Relaxed structures: Fm-3m Ag(100) on P4/nmm LaOF(001)

2 cells of Ag(100) on 1 of LaOF(001), with [010] along [100]; the film is strained by −0.6% and −0.6% in the plane and +0.8% along its normal. The learned potential PET-MAD placed the film on the substrate, for up to three pairs of terminations. DFT then relaxed up to 6 Å on each side of the interface, with the rest of the substrate held and the rest of the film rigid, and the same atoms of each slab alone.

The interface (Ag12F8La8O8), relaxed in r2SCAN+rVV10:
36
Lattice="4.0587 0 0 0 4.0587 0 0 0 48" pbc="T T F"
F 0.025 4.056 6.593
La 4.057 2.022 7.949
O 2.029 2.029 9.103
O 4.058 0.001 9.344
La 2.024 4.058 10.483
F 0 0 12.143
F 2.029 2.029 12.143
La 0 2.029 13.787
O 0 0 15.042
O 2.029 2.029 15.042
La 2.029 0 16.297
F 0 0 17.941
F 2.029 2.029 17.941
La 0 2.029 19.585
O 0 0 20.839
O 2.029 2.029 20.839
La 2.029 0 22.094
F 0 0 23.738
F 2.029 2.029 23.738
La 4.046 2.032 25.385
O 2.039 2.032 26.58
O 4.027 0.003 26.679
La 1.933 0.003 27.877
F 0.676 2.034 28.888
Ag 1.188 2.142 31.237
Ag 3.199 0.108 31.289
Ag 1.172 0.11 33.287
Ag 3.2 2.139 33.294
Ag 3.201 0.111 35.335
Ag 1.169 2.14 35.323
Ag 1.169 0.111 37.377
Ag 3.199 2.14 37.377
Ag 3.196 0.109 39.442
Ag 1.167 2.139 39.442
Ag 1.166 0.111 41.467
Ag 3.196 2.14 41.467

The strained slab of Fm-3m Ag(100) alone (Ag12), relaxed in r2SCAN+rVV10:
12
Lattice="4.0587 0 0 0 4.0587 0 0 0 24" pbc="T T F"
Ag 3.18 0.121 6.915
Ag 1.151 2.151 6.915
Ag 1.151 0.121 8.941
Ag 3.18 2.151 8.941
Ag 3.182 0.121 10.981
Ag 1.152 2.151 10.981
Ag 1.153 0.121 13.028
Ag 3.182 2.151 13.028
Ag 3.18 0.12 15.093
Ag 1.15 2.149 15.093
Ag 1.15 0.121 17.118
Ag 3.179 2.15 17.118
